Relaxed structures: Pbam PbZrO3(100) on Immm LiC(101)

1 cell of PbZrO3(100) on 6 of LiC(101), with [001] along [11-1]; the film is strained by +0.6% and −4.8% in the plane and +1.9% along its normal. The learned potential PET-MAD placed the film on the substrate, for up to three pairs of terminations. DFT then relaxed up to 6 Å on each side of the interface, with the rest of the substrate held and the rest of the film rigid, and the same atoms of each slab alone.

The interface (84 C, 84 Li, 84 O, 28 Pb and 28 Zr atoms), relaxed in r2SCAN+rVV10:
308
Lattice="-8.024 0 0 -0.6334 -11.552 0 0 0 56" pbc="T T F"
Li -8.181 -8.9 6.967
Li -4.169 -8.9 6.967
Li -5.296 -5.049 6.967
Li -1.284 -5.049 6.967
Li -6.422 -1.198 6.967
Li -2.41 -1.198 6.967
C -6.885 -10.649 7.49
C -2.873 -10.649 7.49
C -6.133 -9.653 7.489
C -2.121 -9.653 7.489
C -8.011 -6.799 7.49
C -3.999 -6.799 7.49
C -7.259 -5.802 7.489
C -3.248 -5.802 7.489
C -5.125 -2.948 7.49
C -1.113 -2.948 7.49
C -4.374 -1.951 7.489
C -0.362 -1.951 7.489
Li -4.81 -11.424 8.202
Li -0.798 -11.424 8.202
Li -5.936 -7.573 8.202
Li -1.924 -7.573 8.202
Li -7.062 -3.723 8.202
Li -3.05 -3.723 8.202
Li -6.654 -10.049 9.752
Li -2.642 -10.049 9.752
Li -7.78 -6.198 9.752
Li -3.768 -6.198 9.752
Li -4.894 -2.347 9.752
Li -0.882 -2.347 9.752
C -8.571 -10.835 10.476
C -4.559 -10.835 10.476
C -6.435 -7.98 10.476
C -2.423 -7.98 10.476
C -5.685 -6.984 10.476
C -1.673 -6.984 10.476
C -7.561 -4.129 10.476
C -3.549 -4.129 10.476
C -6.811 -3.134 10.476
C -2.799 -3.134 10.476
C -4.676 -0.279 10.476
C -0.664 -0.279 10.476
Li -8.347 -8.775 11.186
Li -4.335 -8.775 11.186
Li -5.461 -4.925 11.186
Li -1.449 -4.925 11.186
Li -6.587 -1.074 11.186
Li -2.575 -1.074 11.186
Li -5.056 -11.244 12.727
Li -1.044 -11.244 12.727
Li -6.182 -7.394 12.727
Li -2.17 -7.394 12.727
Li -7.309 -3.543 12.727
Li -3.297 -3.543 12.727
C -4.835 -9.185 13.438
C -0.823 -9.185 13.438
C -8.096 -8.184 13.438
C -4.084 -8.184 13.438
C -5.961 -5.335 13.438
C -1.949 -5.335 13.438
C -5.211 -4.333 13.438
C -1.199 -4.333 13.438
C -7.088 -1.484 13.438
C -3.075 -1.484 13.438
C -6.337 -0.482 13.438
C -2.325 -0.482 13.438
Li -6.749 -9.976 14.149
Li -2.737 -9.976 14.149
Li -7.875 -6.125 14.149
Li -3.863 -6.125 14.149
Li -4.989 -2.274 14.149
Li -0.978 -2.274 14.149
Li -4.583 -8.592 15.699
Li -0.572 -8.592 15.699
Li -5.71 -4.741 15.699
Li -1.698 -4.741 15.699
Li -6.836 -0.89 15.699
Li -2.824 -0.89 15.699
C -7.248 -10.384 16.41
C -3.236 -10.384 16.41
C -6.497 -9.382 16.41
C -2.486 -9.382 16.41
C -8.374 -6.533 16.41
C -4.363 -6.533 16.41
C -7.624 -5.531 16.41
C -3.612 -5.531 16.41
C -5.489 -2.682 16.41
C -1.477 -2.682 16.41
C -4.738 -1.681 16.41
C -0.726 -1.681 16.41
Li -5.15 -11.174 17.121
Li -1.138 -11.174 17.121
Li -6.277 -7.323 17.121
Li -2.264 -7.323 17.121
Li -7.403 -3.472 17.121
Li -3.391 -3.472 17.121
Li -6.997 -9.79 18.672
Li -2.985 -9.79 18.672
Li -8.123 -5.939 18.672
Li -4.111 -5.939 18.672
Li -5.237 -2.089 18.672
Li -1.225 -2.089 18.672
C -4.899 -10.58 19.383
C -0.887 -10.58 19.383
C -6.776 -7.731 19.383
C -2.764 -7.731 19.383
C -6.025 -6.729 19.383
C -2.013 -6.729 19.383
C -7.902 -3.881 19.383
C -3.89 -3.881 19.383
C -7.151 -2.879 19.383
C -3.139 -2.879 19.383
C -5.016 -0.03 19.383
C -1.004 -0.03 19.383
Li -4.678 -8.521 20.094
Li -0.666 -8.521 20.094
Li -5.804 -4.671 20.094
Li -1.792 -4.671 20.094
Li -6.93 -0.82 20.094
Li -2.918 -0.82 20.094
Li -6.506 -7.182 21.621
Li -2.494 -7.178 21.629
Li -7.673 -3.234 21.623
Li -3.668 -3.241 21.63
Li -5.405 -11.008 21.706
Li -1.395 -11.006 21.705
C -6.312 -5.078 22.232
C -2.3 -5.067 22.248
C -8.406 -7.98 22.339
C -4.39 -7.97 22.332
C -5.584 -4.063 22.279
C -1.572 -4.052 22.29
C -5.153 -8.957 22.404
C -1.149 -8.962 22.437
C -7.438 -1.207 22.425
C -3.448 -1.219 22.45
C -6.705 -0.197 22.512
C -2.687 -0.228 22.474
Li -8.245 -5.88 22.86
Li -4.238 -5.88 22.884
Li -7.048 -9.696 23.146
Li -5.387 -2.008 23.115
Li -1.344 -1.989 23.116
Li -3.051 -9.74 23.187
Li -6.035 -4.574 24.425
Li -2.035 -4.564 24.436
Li -5.001 -8.632 24.712
Li -0.969 -8.559 24.746
C -8.004 -5.377 24.984
C -4.04 -5.381 25.04
Li -3.229 -0.546 24.961
C -4.841 -6.339 25.131
C -0.784 -6.326 25.106
Li -7.151 -0.373 25.11
C -5.729 -2.534 25.301
C -1.707 -2.487 25.331
C -6.991 -9.363 25.44
C -2.926 -9.153 25.418
Li -2.737 -7.071 25.419
Li -6.78 -7.173 25.484
Li -7.675 -3.308 25.554
C -5.093 -1.496 25.596
C -1.02 -1.465 25.572
C -3.629 -10.131 25.747
Li -3.65 -3.302 25.654
C -7.779 -9.897 26.261
Li -1.827 -10.743 27.044
Li -5.357 -10.76 27.158
O -7.496 -3.551 27.362
O -3.477 -3.307 27.495
Zr -5.5 -3.165 27.874
Zr -1.46 -3.155 27.885
Pb -7.496 -6.006 28.093
Pb -3.436 -6.403 28.156
O -5.509 -4.87 28.843
O -1.384 -4.873 28.826
O -1.97 -10.584 28.967
O -5.433 -10.624 29.058
Pb -8.099 -9.37 29.137
O -5.149 -7.572 29.166
O -1.585 -7.595 29.171
O -5.628 -1.887 29.272
O -1.149 -1.933 29.312
Pb -3.962 -9.273 30.107
O -7.462 -6.045 30.38
O -3.429 -5.898 30.393
Zr -5.278 -0.314 30.572
Zr -1.249 -0.305 30.582
O -7.894 -11.334 30.765
Zr -1.448 -6.259 30.764
Zr -5.465 -6.223 30.752
Pb -3.384 -3.384 30.932
Pb -7.394 -3.258 31.033
O -3.243 -0.72 30.962
O -5.246 -4.553 31.949
O -1.499 -4.52 31.924
O -5.479 -10.52 32.203
O -5.659 -7.513 32.236
O -5.728 -1.773 32.157
O -0.881 -1.751 32.179
O -2.082 -10.565 32.29
O -1.44 -7.516 32.271
O -3.359 -2.954 33.28
Pb -3.189 -0.305 33.325
Pb -7.28 -0.401 33.375
O -7.382 -3.662 33.48
Zr -5.689 -9.031 33.593
Zr -1.674 -9.026 33.592
Zr -5.372 -3.255 33.704
Zr -1.359 -3.25 33.706
O -7.698 -9.438 33.819
Pb -7.557 -6.178 33.929
Pb -3.486 -6.101 33.89
O -3.678 -8.651 33.962
O -5.197 -4.827 34.994
O -1.73 -4.805 34.985
O -1.206 -7.579 35.124
O -5.483 -1.804 35.138
O -5.996 -7.605 35.168
O -1.086 -1.829 35.155
O -5.476 -10.377 35.31
O -2.005 -10.358 35.299
O -3.525 -6.534 36.331
Pb -3.718 -9.084 36.404
Pb -7.668 -9.007 36.364
O -7.529 -5.747 36.473
Zr -5.212 -0.384 36.588
Zr -1.197 -0.379 36.589
Zr -5.529 -6.158 36.701
Zr -1.514 -6.157 36.7
O -7.845 -11.521 36.815
Pb -3.4 -3.309 36.885
Pb -7.354 -3.23 36.925
O -3.208 -0.758 36.957
O -5.159 -4.602 37.98
O -1.687 -4.582 37.989
O -5.799 -7.581 38.149
O -1.404 -7.605 38.135
O -5.682 -1.83 38.12
O -0.888 -1.802 38.166
O -5.513 -10.604 38.296
O -2.046 -10.581 38.304
O -3.361 -2.874 39.327
Pb -7.241 -0.404 39.361
Pb -3.168 -0.323 39.399
O -7.382 -3.662 39.471
Zr -5.689 -9.031 39.585
Zr -1.674 -9.026 39.584
Zr -5.372 -3.255 39.696
Zr -1.359 -3.25 39.697
O -7.698 -9.438 39.811
Pb -7.557 -6.178 39.921
Pb -3.486 -6.101 39.882
O -3.678 -8.651 39.954
O -5.197 -4.827 40.985
O -1.73 -4.805 40.977
O -1.206 -7.579 41.115
O -5.483 -1.804 41.13
O -1.086 -1.829 41.147
O -5.996 -7.605 41.16
O -5.476 -10.377 41.302
O -2.005 -10.358 41.291
O -3.525 -6.534 42.323
Pb -3.718 -9.084 42.396
Pb -7.668 -9.007 42.355
O -7.529 -5.747 42.464
Zr -5.212 -0.384 42.579
Zr -1.197 -0.379 42.581
Zr -5.529 -6.158 42.693
Zr -1.514 -6.157 42.692
O -7.845 -11.521 42.807
Pb -3.4 -3.309 42.876
Pb -7.354 -3.23 42.917
O -3.208 -0.758 42.949
O -5.14 -4.583 43.903
O -1.695 -4.615 43.99
O -1.484 -7.655 44.103
O -5.632 -1.825 44.087
O -0.86 -1.803 44.112
O -5.89 -7.534 44.213
O -5.641 -10.599 44.308
O -2.053 -10.621 44.316
O -3.303 -2.884 45.262
Pb -7.227 -0.477 45.282
Pb -3.212 -0.343 45.343
O -7.311 -3.605 45.381
Zr -1.74 -9.01 45.538
Zr -5.807 -9.001 45.584
Zr -5.274 -3.319 45.684
Zr -1.304 -3.302 45.699
O -3.795 -8.95 45.939
O -7.818 -9.43 45.953
Pb -3.111 -6.04 46.132
Pb -7.145 -5.966 46.251
O -5.196 -4.935 46.819
O -1.526 -4.774 46.953
O -5.355 -1.812 47.084
O -1.127 -1.759 47.05
O -6.07 -7.795 47.298
O -1.717 -7.777 47.254
O -5.622 -10.446 47.427
O -2.013 -10.433 47.458
Pb -7.864 -8.86 48.234
Pb -3.743 -8.934 48.202
Zr -5.194 -0.499 48.464
Zr -1.209 -0.506 48.481
O -3.198 -0.526 49.124
O -7.209 -0.327 49.057

The strained slab of Pbam PbZrO3(100) alone (84 O, 28 Pb and 28 Zr atoms), relaxed in r2SCAN+rVV10:
140
Lattice="-8.024 0 0 -0.6334 -11.552 0 0 0 35.84" pbc="T T F"
O -7.364 -3.192 6.975
O -3.337 -3.11 6.962
Zr -1.338 -3.19 7.604
Zr -5.354 -3.067 7.559
Pb -3.601 -6.196 7.803
Pb -7.362 -6.395 7.86
Pb -8.233 -9.822 8.494
O -1.451 -4.91 8.484
O -5.215 -4.74 8.528
O -5.428 -7.387 8.77
O -2.324 -10.454 9.003
O -0.855 -7.699 8.974
O -5.437 -1.878 9.035
O -5.622 -10.42 9.069
O -1.226 -1.978 9.093
Pb -4.074 -9.174 9.919
O -3.356 -6.192 10.04
O -7.368 -5.75 10.089
O -7.989 -11.379 10.336
Zr -5.331 -0.29 10.372
Zr -1.351 -0.321 10.38
Zr -1.349 -6.286 10.466
Zr -5.437 -6.185 10.524
Pb -3.33 -3.309 10.644
Pb -7.408 -3.219 10.758
O -3.318 -0.819 10.8
O -1.473 -4.553 11.639
O -5.187 -4.522 11.672
O -5.484 -10.538 12.017
O -5.71 -7.489 11.975
O -1.417 -7.496 12.015
O -0.916 -1.752 11.982
O -5.815 -1.728 11.983
O -2.132 -10.585 12.086
O -3.368 -2.96 13.028
Pb -3.229 -0.32 13.142
O -7.393 -3.658 13.23
Pb -7.337 -0.436 13.235
Zr -5.7 -9.027 13.344
Zr -1.686 -9.023 13.343
Zr -5.383 -3.251 13.454
Zr -1.371 -3.247 13.456
O -7.71 -9.434 13.57
Pb -3.498 -6.097 13.641
O -3.69 -8.648 13.713
Pb -7.569 -6.175 13.68
O -5.208 -4.823 14.744
O -1.741 -4.802 14.736
O -6.008 -7.601 14.919
O -1.218 -7.575 14.875
O -5.495 -1.801 14.889
O -1.098 -1.825 14.906
O -5.488 -10.374 15.061
O -2.017 -10.355 15.05
Pb -7.68 -9.003 16.114
O -3.537 -6.53 16.082
Pb -3.729 -9.081 16.155
O -7.541 -5.744 16.223
Zr -5.223 -0.38 16.338
Zr -1.209 -0.375 16.34
Zr -5.54 -6.155 16.452
Zr -1.526 -6.153 16.451
O -7.857 -11.518 16.566
Pb -3.412 -3.305 16.635
Pb -7.366 -3.227 16.676
O -3.22 -0.755 16.708
O -5.171 -4.599 17.731
O -1.699 -4.579 17.74
O -5.81 -7.578 17.9
O -1.416 -7.601 17.886
O -5.694 -1.827 17.87
O -0.9 -1.799 17.916
O -5.525 -10.601 18.047
O -2.058 -10.578 18.055
O -3.373 -2.871 19.077
Pb -7.252 -0.401 19.112
O -7.393 -3.658 19.222
Pb -3.18 -0.32 19.15
Zr -5.7 -9.027 19.335
Zr -1.686 -9.023 19.334
Zr -5.383 -3.251 19.446
Zr -1.371 -3.247 19.448
O -7.71 -9.434 19.562
Pb -3.498 -6.097 19.633
O -3.69 -8.648 19.704
Pb -7.569 -6.175 19.672
O -5.208 -4.823 20.736
O -1.741 -4.802 20.728
O -6.008 -7.601 20.91
O -1.218 -7.575 20.866
O -5.495 -1.801 20.88
O -1.098 -1.825 20.897
O -2.017 -10.355 21.042
O -5.488 -10.374 21.053
Pb -3.729 -9.081 22.146
Pb -7.68 -9.003 22.106
O -3.537 -6.53 22.074
O -7.541 -5.744 22.215
Zr -5.223 -0.38 22.33
Zr -1.209 -0.375 22.332
Zr -5.54 -6.155 22.444
Zr -1.526 -6.153 22.443
O -7.857 -11.518 22.558
Pb -3.412 -3.305 22.627
Pb -7.366 -3.227 22.667
O -3.22 -0.755 22.7
O -5.152 -4.579 23.654
O -1.707 -4.612 23.741
O -5.644 -1.822 23.838
O -1.496 -7.652 23.854
O -0.872 -1.8 23.862
O -5.902 -7.531 23.963
O -5.653 -10.596 24.058
O -2.065 -10.618 24.067
O -3.315 -2.881 25.013
Pb -7.239 -0.474 25.033
O -7.323 -3.601 25.132
Pb -3.224 -0.339 25.093
Zr -5.818 -8.998 25.335
Zr -1.752 -9.007 25.289
Zr -5.286 -3.316 25.434
Zr -1.316 -3.298 25.45
O -7.83 -9.427 25.704
O -3.807 -8.947 25.69
Pb -3.123 -6.037 25.883
Pb -7.157 -5.962 26.001
O -5.208 -4.931 26.569
O -1.538 -4.77 26.703
O -5.367 -1.809 26.834
O -1.138 -1.756 26.801
O -6.081 -7.791 27.049
O -1.729 -7.774 27.005
O -5.634 -10.443 27.178
O -2.025 -10.43 27.209
Pb -7.876 -8.856 27.985
Pb -3.755 -8.931 27.953
Zr -5.206 -0.496 28.215
Zr -1.221 -0.503 28.232
O -7.221 -0.323 28.808
O -3.21 -0.523 28.874

The interface (84 C, 84 Li, 84 O, 28 Pb and 28 Zr atoms), relaxed in r2SCAN+rVV10:
308
Lattice="-8.024 0 0 -0.6334 -11.552 0 0 0 56" pbc="T T F"
Li -8.181 -8.9 6.787
Li -4.169 -8.9 6.787
Li -5.296 -5.049 6.787
Li -1.284 -5.049 6.787
Li -6.422 -1.198 6.787
Li -2.41 -1.198 6.787
C -6.885 -10.649 7.311
C -2.873 -10.649 7.311
C -6.133 -9.653 7.309
C -2.121 -9.653 7.309
C -8.011 -6.799 7.311
C -3.999 -6.799 7.311
C -7.259 -5.802 7.309
C -3.248 -5.802 7.309
C -5.125 -2.948 7.311
C -1.113 -2.948 7.311
C -4.374 -1.951 7.309
C -0.362 -1.951 7.309
Li -4.81 -11.424 8.022
Li -0.798 -11.424 8.022
Li -5.936 -7.573 8.022
Li -1.924 -7.573 8.022
Li -7.062 -3.723 8.022
Li -3.05 -3.723 8.022
Li -6.654 -10.049 9.572
Li -2.642 -10.049 9.572
Li -7.78 -6.198 9.572
Li -3.768 -6.198 9.572
Li -4.894 -2.347 9.572
Li -0.882 -2.347 9.572
C -8.571 -10.835 10.296
C -4.559 -10.835 10.296
C -6.435 -7.98 10.297
C -2.423 -7.98 10.297
C -5.685 -6.984 10.296
C -1.673 -6.984 10.296
C -7.561 -4.129 10.297
C -3.549 -4.129 10.297
C -6.811 -3.134 10.296
C -2.799 -3.134 10.296
C -4.676 -0.279 10.297
C -0.664 -0.279 10.297
Li -8.347 -8.775 11.006
Li -4.335 -8.775 11.006
Li -5.461 -4.925 11.006
Li -1.449 -4.925 11.006
Li -6.587 -1.074 11.006
Li -2.575 -1.074 11.006
Li -5.056 -11.244 12.547
Li -1.044 -11.244 12.547
Li -6.182 -7.394 12.547
Li -2.17 -7.394 12.547
Li -7.309 -3.543 12.547
Li -3.297 -3.543 12.547
C -4.835 -9.185 13.258
C -0.823 -9.185 13.258
C -8.096 -8.184 13.258
C -4.084 -8.184 13.258
C -5.961 -5.335 13.258
C -1.949 -5.335 13.258
C -5.211 -4.333 13.258
C -1.199 -4.333 13.258
C -7.088 -1.484 13.258
C -3.075 -1.484 13.258
C -6.337 -0.482 13.258
C -2.325 -0.482 13.258
Li -6.749 -9.976 13.969
Li -2.737 -9.976 13.969
Li -7.875 -6.125 13.969
Li -3.863 -6.125 13.969
Li -4.989 -2.274 13.969
Li -0.978 -2.274 13.969
Li -4.583 -8.592 15.519
Li -0.572 -8.592 15.519
Li -5.71 -4.741 15.519
Li -1.698 -4.741 15.519
Li -6.836 -0.89 15.519
Li -2.824 -0.89 15.519
C -7.248 -10.384 16.23
C -3.236 -10.384 16.23
C -6.497 -9.382 16.23
C -2.486 -9.382 16.23
C -8.374 -6.533 16.23
C -4.363 -6.533 16.23
C -7.624 -5.531 16.23
C -3.612 -5.531 16.23
C -5.489 -2.682 16.23
C -1.477 -2.682 16.23
C -4.738 -1.681 16.23
C -0.726 -1.681 16.23
Li -5.15 -11.174 16.941
Li -1.138 -11.174 16.941
Li -6.277 -7.323 16.941
Li -2.264 -7.323 16.941
Li -7.403 -3.472 16.941
Li -3.391 -3.472 16.941
Li -6.997 -9.79 18.492
Li -2.985 -9.79 18.492
Li -8.123 -5.939 18.492
Li -4.111 -5.939 18.492
Li -5.237 -2.089 18.492
Li -1.225 -2.089 18.492
C -4.899 -10.58 19.203
C -0.887 -10.58 19.203
C -6.776 -7.731 19.203
C -2.764 -7.731 19.203
C -6.025 -6.729 19.203
C -2.013 -6.729 19.203
C -7.902 -3.881 19.203
C -3.89 -3.881 19.203
C -7.151 -2.879 19.203
C -3.139 -2.879 19.203
C -5.016 -0.03 19.203
C -1.004 -0.03 19.203
Li -4.678 -8.521 19.914
Li -0.666 -8.521 19.914
Li -5.804 -4.671 19.914
Li -1.792 -4.671 19.914
Li -6.93 -0.82 19.914
Li -2.918 -0.82 19.914
Li -5.406 -10.984 21.465
Li -1.39 -10.981 21.468
Li -6.534 -7.136 21.468
Li -2.52 -7.134 21.467
Li -7.647 -3.291 21.456
Li -3.642 -3.287 21.458
C -7.42 -1.228 22.15
C -5.189 -8.927 22.2
C -1.183 -8.922 22.214
C -8.448 -7.929 22.191
C -4.428 -7.936 22.181
C -6.3 -5.081 22.167
C -2.296 -5.076 22.171
C -5.551 -4.081 22.167
C -1.546 -4.077 22.159
C -3.416 -1.221 22.155
C -6.682 -0.22 22.176
C -2.676 -0.214 22.175
Li -1.323 -2.015 22.838
Li -7.108 -9.718 22.896
Li -3.099 -9.72 22.895
Li -8.225 -5.852 22.886
Li -4.202 -5.87 22.891
Li -5.32 -2.026 22.886
Li -6.008 -4.487 24.436
Li -2.059 -4.489 24.449
Li -7.13 -0.656 24.418
Li -3.152 -0.657 24.426
Li -4.929 -8.316 24.457
Li -0.959 -8.29 24.482
C -1.051 -1.446 25.033
C -4.706 -6.258 25.117
C -7.974 -5.257 25.121
C -1.823 -2.426 25.128
C -5.043 -1.448 25.127
C -7.543 -10.137 25.169
C -3.551 -10.122 25.191
C -6.905 -9.063 25.197
C -0.711 -6.246 25.167
C -3.955 -5.261 25.187
C -5.828 -2.42 25.154
C -2.905 -9.052 25.264
Li -6.682 -6.978 25.62
Li -7.755 -3.205 25.585
Li -1.474 -10.887 25.655
Li -5.493 -10.919 25.759
Li -3.765 -3.195 25.848
Li -2.624 -6.961 25.899
O -1.414 -10.491 27.446
O -5.436 -10.365 27.524
Zr -7.446 -10.194 27.995
Zr -3.422 -10.183 27.961
Pb -0.834 -1.658 28.231
Pb -5.411 -7.056 28.324
O -3.375 -8.582 28.984
O -7.423 -8.642 29.086
O -6.958 -0.1 29.316
O -2.725 -0.077 29.297
O -3.884 -5.831 29.424
O -2.321 -2.882 29.404
O -6.894 -5.803 29.529
O -7.457 -2.933 29.506
Pb -0.944 -4.333 30.507
O -5.366 -7.774 30.656
Pb -5.285 -4.53 30.67
O -1.348 -7.255 30.755
Zr -3.323 -7.247 30.822
Zr -6.888 -1.499 30.848
Zr -2.939 -1.536 30.801
Zr -7.387 -7.293 30.877
O -4.908 -1.905 30.903
Pb -1.433 -10.082 31.048
Pb -5.41 -10.051 31.177
O -0.898 -1.03 31.208
O -7.515 -9.009 32.081
O -3.33 -8.985 32.061
O -7.393 -2.994 32.348
O -6.986 -5.978 32.418
O -3.506 -5.907 32.357
O -2.645 -2.988 32.371
O -6.495 -0.235 32.474
O -3.196 -0.227 32.47
O -1.433 -10.473 33.459
Pb -0.98 -1.554 33.502
O -5.437 -9.809 33.649
Pb -4.879 -1.439 33.677
Zr -7.13 -4.44 33.762
Zr -3.121 -4.445 33.761
Zr -7.447 -10.216 33.873
Zr -3.436 -10.221 33.875
O -5.121 -4.034 33.989
Pb -1.309 -7.37 34.059
Pb -5.261 -7.293 34.099
O -1.117 -4.82 34.131
O -3.065 -8.666 35.155
O -7.622 -8.645 35.163
O -6.822 -5.866 35.337
O -3.589 -5.893 35.293
O -6.702 -0.115 35.307
O -3.075 -0.091 35.324
O -7.343 -3.094 35.48
O -2.79 -3.113 35.469
O -1.27 -6.937 36.501
Pb -5.151 -4.465 36.533
O -5.29 -7.724 36.642
Pb -1.077 -4.387 36.573
Zr -6.974 -1.535 36.757
Zr -2.964 -1.54 36.758
Zr -7.29 -7.313 36.871
Zr -3.281 -7.315 36.87
O -4.973 -1.95 36.985
Pb -5.465 -10.241 37.094
Pb -1.395 -10.162 37.054
O -0.953 -1.161 37.127
O -7.66 -8.869 38.15
O -3.107 -8.889 38.158
O -7.02 -5.89 38.319
O -3.391 -5.867 38.304
O -6.503 -0.089 38.289
O -3.273 -0.117 38.335
O -7.306 -2.867 38.465
O -2.749 -2.89 38.473
O -1.433 -10.597 39.496
Pb -4.945 -1.515 39.53
O -5.437 -9.809 39.641
Pb -0.993 -1.596 39.569
Zr -7.13 -4.44 39.754
Zr -3.121 -4.445 39.753
Zr -7.447 -10.216 39.865
Zr -3.436 -10.221 39.867
O -5.121 -4.034 39.98
Pb -1.309 -7.37 40.051
Pb -5.261 -7.293 40.09
O -1.117 -4.82 40.123
O -3.065 -8.666 41.146
O -7.622 -8.645 41.155
O -6.822 -5.866 41.329
O -3.589 -5.893 41.285
O -6.702 -0.115 41.299
O -3.075 -0.091 41.316
O -7.343 -3.094 41.471
O -2.79 -3.113 41.46
O -1.27 -6.937 42.492
Pb -5.151 -4.465 42.525
O -5.29 -7.724 42.634
Pb -1.077 -4.387 42.565
Zr -6.974 -1.535 42.749
Zr -2.964 -1.54 42.75
Zr -7.29 -7.313 42.862
Zr -3.281 -7.315 42.861
Pb -1.395 -10.162 43.045
O -4.973 -1.95 42.976
Pb -5.465 -10.241 43.086
O -0.953 -1.161 43.118
O -7.712 -8.783 44.237
O -3.42 -5.805 44.211
O -6.548 -0.005 44.202
O -3.277 -0.029 44.234
O -3.07 -8.786 44.267
O -6.897 -5.874 44.266
O -7.155 -2.793 44.495
O -2.826 -2.787 44.492
O -1.469 -10.699 45.361
Pb -4.998 -1.696 45.44
Pb -0.961 -1.645 45.531
O -5.479 -9.875 45.731
Zr -3.033 -4.462 45.739
Zr -3.472 -10.255 45.823
Zr -7.477 -10.204 45.817
O -1.054 -4.616 45.843
Zr -7.102 -4.49 45.789
Pb -5.172 -7.203 45.949
O -5.052 -3.993 45.873
Pb -1.452 -7.379 46.117
O -3.533 -5.96 47.1
O -2.848 -8.881 47.212
O -8.063 -8.82 47.214
O -6.541 -5.896 47.184
O -2.846 -0.106 47.349
O -7.079 -0.019 47.424
O -7.056 -3.066 47.472
O -3.001 -3.115 47.482
Pb -4.997 -4.698 48.317
Pb -1.405 -9.891 48.557
Zr -7.014 -1.562 48.626
Zr -2.964 -1.58 48.609
O -4.987 -1.605 49.193
O -0.977 -1.465 49.278

The strained slab of Pbam PbZrO3(100) alone (84 O, 28 Pb and 28 Zr atoms), relaxed in r2SCAN+rVV10:
140
Lattice="-8.024 0 0 -0.6334 -11.552 0 0 0 35.84" pbc="T T F"
O -1.431 -10.26 6.935
O -5.456 -10.195 7.004
Zr -7.467 -10.188 7.601
Zr -3.429 -10.19 7.577
Pb -0.882 -1.786 7.735
Pb -5.415 -7.078 7.906
O -7.374 -8.673 8.748
O -3.44 -8.675 8.72
O -7.031 -0.142 8.835
O -2.696 -0.138 8.819
O -2.311 -2.892 9.019
O -3.891 -5.854 9.054
O -6.875 -5.816 9.13
O -7.534 -2.913 9.07
Pb -0.968 -4.328 10.161
Pb -5.271 -4.543 10.28
O -5.376 -7.755 10.371
Zr -3.333 -7.253 10.444
O -1.355 -7.272 10.372
Zr -6.923 -1.495 10.428
Zr -2.949 -1.529 10.398
Zr -7.391 -7.279 10.49
O -4.932 -1.874 10.452
Pb -1.438 -10.057 10.666
Pb -5.421 -10.018 10.786
O -0.918 -1.022 10.83
O -7.546 -9.004 11.704
O -3.317 -8.992 11.697
O -7.401 -3.008 11.916
O -7.005 -5.965 12.029
O -3.517 -5.9 11.974
O -2.673 -2.997 11.951
O -6.521 -0.233 12.059
O -3.212 -0.232 12.071
O -1.446 -10.497 13.085
Pb -0.99 -1.535 13.103
O -5.45 -9.805 13.258
Pb -4.901 -1.43 13.268
Zr -7.143 -4.436 13.371
Zr -3.134 -4.441 13.371
Zr -7.46 -10.212 13.482
Zr -3.449 -10.217 13.484
O -5.134 -4.029 13.598
Pb -1.322 -7.366 13.669
Pb -5.275 -7.289 13.708
O -1.13 -4.816 13.741
O -3.078 -8.662 14.764
O -7.635 -8.64 14.772
O -6.835 -5.862 14.946
O -3.602 -5.888 14.902
O -6.715 -0.111 14.917
O -3.088 -0.086 14.934
O -7.356 -3.09 15.089
O -2.803 -3.108 15.078
O -1.283 -6.933 16.11
Pb -5.164 -4.46 16.142
Pb -1.09 -4.383 16.183
O -5.303 -7.72 16.251
Zr -6.987 -1.531 16.366
Zr -2.977 -1.536 16.368
Zr -7.303 -7.308 16.48
Zr -3.294 -7.31 16.479
O -4.987 -1.946 16.594
Pb -5.478 -10.237 16.704
Pb -1.408 -10.158 16.663
O -0.966 -1.157 16.736
O -7.673 -8.864 17.759
O -3.12 -8.885 17.767
O -7.033 -5.885 17.928
O -3.404 -5.862 17.913
O -6.516 -0.085 17.898
O -3.286 -0.113 17.944
O -7.319 -2.863 18.075
O -2.762 -2.886 18.083
O -1.446 -10.593 19.105
Pb -4.958 -1.511 19.14
O -5.45 -9.805 19.25
Pb -1.006 -1.592 19.178
Zr -7.143 -4.436 19.363
Zr -3.134 -4.441 19.362
Zr -7.46 -10.212 19.474
Zr -3.449 -10.217 19.476
O -5.134 -4.029 19.59
Pb -1.322 -7.366 19.66
Pb -5.275 -7.289 19.7
O -1.13 -4.816 19.732
O -3.078 -8.662 20.756
O -7.635 -8.64 20.764
O -6.835 -5.862 20.938
O -3.602 -5.888 20.894
O -6.715 -0.111 20.908
O -3.088 -0.086 20.925
O -7.356 -3.09 21.081
O -2.803 -3.108 21.07
O -1.283 -6.933 22.102
Pb -5.164 -4.46 22.134
O -5.303 -7.72 22.243
Pb -1.09 -4.383 22.174
Zr -6.987 -1.531 22.358
Zr -2.977 -1.536 22.359
Zr -7.303 -7.308 22.471
Zr -3.294 -7.31 22.471
O -4.987 -1.946 22.586
Pb -5.478 -10.237 22.695
Pb -1.408 -10.158 22.655
O -0.966 -1.157 22.728
O -7.725 -8.778 23.846
O -3.433 -5.801 23.82
O -6.561 -0.001 23.811
O -3.29 -0.025 23.843
O -3.084 -8.782 23.876
O -6.91 -5.869 23.875
O -7.168 -2.789 24.104
O -2.839 -2.782 24.101
O -1.482 -10.695 24.97
Pb -5.011 -1.692 25.049
Pb -0.974 -1.641 25.14
O -5.492 -9.87 25.34
Zr -3.046 -4.458 25.348
Zr -3.485 -10.251 25.432
Zr -7.49 -10.2 25.426
Zr -7.115 -4.486 25.398
O -1.067 -4.612 25.453
O -5.065 -3.989 25.482
Pb -5.186 -7.199 25.558
Pb -1.465 -7.375 25.726
O -3.546 -5.955 26.71
O -2.861 -8.877 26.821
O -8.076 -8.816 26.824
O -6.554 -5.892 26.794
O -2.859 -0.102 26.958
O -7.092 -0.015 27.033
O -7.069 -3.062 27.081
O -3.014 -3.11 27.091
Pb -5.01 -4.694 27.927
Pb -1.418 -9.887 28.167
Zr -7.027 -1.558 28.235
Zr -2.977 -1.575 28.218
O -5 -1.6 28.803
O -0.99 -1.461 28.887
